Relaxed surfaces of TaN5Al4 (P3m1)

Miller indices refer to the conventional cell with roughly a = 3.1 Å, c = 12.8 Å. A slab's termination, or an adsorbate's site, needn't be the most stable one. Unless it was free, the lattice is the bulk crystal's, which may come from another functional.

A (01-11) slab (16 Al, 20 N and 4 Ta atoms), relaxed in r2SCAN with the first 16 atoms held:
40
Lattice="3.0714 0 0 -1.5357 13.131 0 0 0 25.1182" pbc="T T F"
Al 0 8.67 10.703
N 0 6.849 11.079
Al 1.536 11.313 11.061
N 1.536 9.496 11.437
Ta 1.536 0.606 11.465
Al 0 3.739 11.723
N 0 1.931 12.097
Al 1.536 6.379 12.082
N 1.536 4.558 12.459
N 1.536 12.341 12.66
Al 1.536 9.209 13.307
N 1.536 7.388 13.684
Al 0 11.852 13.666
N 0 10.035 14.042
Ta 0 1.144 14.07
Al 1.536 4.278 14.327
N 1.536 11.549 7.667
Al 0 10.807 8.195
Al 1.536 8.048 8.301
N 1.536 6.312 8.505
N 0 8.987 8.72
Ta 1.536 13.079 9.024
N 1.536 1.359 9.162
Al 1.536 3.136 9.321
Al 0 5.861 9.386
N 0 3.995 9.805
N 0 11.849 10.114
N 1.536 2.463 14.665
Al 0 6.919 14.69
N 0 5.074 15.045
N 0 13.037 15.137
Al 0 9.916 16.021
N 0 7.999 16.329
Al 1.536 12.5 16.492
Ta 1.536 1.812 16.614
N 1.536 10.716 16.551
Al 0 4.815 17.032
Al 1.536 7.311 17.098
N 0 2.887 17.203
N 1.536 5.627 17.582

A (11-20) slab (28 Al, 35 N and 7 Ta atoms), relaxed in r2SCAN:
70
Lattice="5.3199 0 0 0 12.8588 0 0 0 24.1143" pbc="T T F"
Al 0.817 10.821 7.225
N 4.351 1.26 7.438
N 0.91 3.77 7.434
N 4.444 6.329 7.429
N 0.816 8.978 7.466
Ta 2.921 0.02 7.609
Al 4.633 3.005 7.627
Al 0.721 5.525 7.587
Al 4.586 8.098 7.585
N 4.375 11.439 7.678
N 1.765 1.197 8.891
Al 1.82 3.081 8.904
Al 3.528 5.635 8.892
N 1.756 6.277 8.933
Al 1.721 8.174 8.865
Ta 0.009 0.104 9.039
N 3.574 3.742 8.952
N 3.506 8.73 8.982
Al 3.503 10.557 9.001
N 1.781 11.373 9.118
Ta 2.635 0.046 10.538
N 4.441 1.217 10.515
Al 4.459 3.087 10.527
N 0.924 3.707 10.494
Al 0.886 5.589 10.503
N 4.414 6.211 10.507
Al 4.406 8.075 10.52
N 0.861 8.726 10.52
Al 0.858 10.573 10.51
N 4.416 11.311 10.547
Ta 0.004 0.046 12.057
N 1.76 1.225 12.057
Al 1.788 3.07 12.057
N 3.568 3.705 12.057
Al 3.544 5.574 12.057
N 1.764 6.216 12.057
Al 1.745 8.082 12.057
N 3.519 8.745 12.057
Al 3.519 10.599 12.057
N 1.741 11.309 12.057
Ta 2.635 0.046 13.576
N 4.441 1.217 13.6
Al 4.459 3.087 13.588
N 0.924 3.707 13.62
Al 0.886 5.589 13.611
N 4.414 6.211 13.607
Al 4.406 8.075 13.594
N 0.861 8.726 13.594
Al 0.858 10.573 13.604
N 4.416 11.311 13.567
N 1.781 11.373 14.996
Ta 0.009 0.104 15.076
N 3.506 8.73 15.132
Al 3.503 10.557 15.114
N 1.765 1.197 15.223
Al 1.82 3.081 15.21
N 3.574 3.742 15.162
Al 3.528 5.635 15.222
N 1.756 6.277 15.182
Al 1.721 8.174 15.249
N 4.375 11.439 16.436
Ta 2.921 0.02 16.506
Al 4.633 3.005 16.487
Al 0.721 5.525 16.527
Al 4.586 8.098 16.53
N 0.816 8.978 16.648
N 4.351 1.26 16.676
N 0.91 3.77 16.68
N 4.444 6.329 16.686
Al 0.817 10.821 16.89

A (10-10) slab (16 Al, 20 N and 4 Ta atoms), relaxed in r2SCAN with the first 15 atoms held:
40
Lattice="3.0714 0 0 0 12.8588 0 0 0 24.6531" pbc="T T F"
N 0 1.239 10.997
Al 0 3.085 10.997
N 0 6.26 10.997
Al 0 8.12 10.997
N 0 11.318 10.997
N 1.536 3.737 11.883
Al 1.536 5.598 11.883
N 1.536 8.78 11.883
Al 1.536 10.635 11.883
Ta 0 0.068 12.77
N 1.536 1.239 13.657
Al 1.536 3.085 13.657
N 1.536 6.26 13.657
Al 1.536 8.12 13.657
N 1.536 11.318 13.657
Ta 0 12.787 7.621
N 1.536 1.243 8.177
N 1.536 6.248 8.373
Al 1.536 8.006 8.403
N 1.536 11.425 8.439
Al 1.536 2.979 8.574
Al 0 5.652 9.137
N 0 3.731 9.18
N 0 8.781 9.167
Al 0 10.616 9.162
Ta 1.536 0.09 10.133
N 0 3.736 14.514
Al 0 5.591 14.519
N 0 8.76 14.52
Al 0 10.603 14.536
Ta 1.536 0.251 15.429
N 0 1.276 16.169
N 0 6.306 16.347
N 0 11.367 16.283
Al 0 3.119 16.418
Al 0 8.18 16.422
Al 1.536 5.504 16.978
Al 1.536 10.567 16.993
N 1.536 3.778 17.152
N 1.536 8.83 17.166

A (11-21) slab (28 Al, 35 N and 7 Ta atoms), relaxed in r2SCAN with the first 26 atoms held:
70
Lattice="5.3199 0 0 2.6599 12.9502 0 0 0 25.3833" pbc="T T F"
Al 1.773 2.699 10.857
N 3.547 3.347 10.935
Al 3.547 5.194 11.155
N 1.773 5.852 11.234
Al 1.773 7.699 11.455
N 3.547 8.354 11.533
Al 3.547 10.196 11.753
N 7.093 10.874 11.834
Ta 5.32 12.472 12.025
N 4.433 0.684 12.163
Al 4.433 2.517 12.382
N 0.887 3.165 12.46
Al 6.207 5.012 12.68
N 4.433 5.67 12.759
Al 4.433 7.517 12.979
N 6.207 8.172 13.058
Al 6.207 10.014 13.278
N 4.433 10.692 13.359
Ta 2.66 12.289 13.549
N 1.773 0.502 13.688
Al 1.773 2.335 13.907
N 3.547 2.983 13.985
Al 3.547 4.83 14.205
N 1.773 5.488 14.284
Al 1.773 7.335 14.504
N 3.547 7.989 14.583
N 1.683 1.124 7.593
Ta 0.104 0.045 7.724
N 3.545 3.698 7.886
Al 1.969 2.86 7.994
Al 3.378 5.43 8.246
N 1.783 6.25 8.176
Al 1.94 7.976 8.548
N 3.514 8.806 8.506
Al 3.526 10.612 8.535
N 7.073 11.4 8.886
Ta 5.282 12.819 9.049
N 4.41 1.051 9.143
Al 4.458 2.903 9.3
N 0.907 3.518 9.371
Al 6.201 5.406 9.558
N 4.428 6.036 9.669
Al 4.417 7.929 9.846
N 6.194 8.538 9.981
Al 6.203 10.38 10.15
N 4.435 11.112 10.355
Ta 2.652 12.646 10.55
N 1.775 0.87 10.679
Al 3.537 9.802 14.789
N 7.076 10.547 14.858
Ta 5.291 12.137 15.046
N 4.406 0.315 15.262
Al 4.461 2.175 15.481
N 0.905 2.808 15.538
Al 6.208 4.679 15.806
N 4.442 5.328 15.84
Al 4.461 7.205 16.118
N 6.23 7.858 16.157
N 4.467 10.338 16.315
Ta 2.793 11.999 16.448
Al 6.233 9.738 16.487
N 1.687 0.132 16.766
Al 1.967 1.894 16.754
N 3.559 2.654 17.032
Al 3.399 4.418 17.09
N 1.796 5.182 17.346
Al 1.962 6.946 17.4
N 3.564 7.71 17.662
Al 3.49 9.493 17.707
N 7.337 10.5 17.724
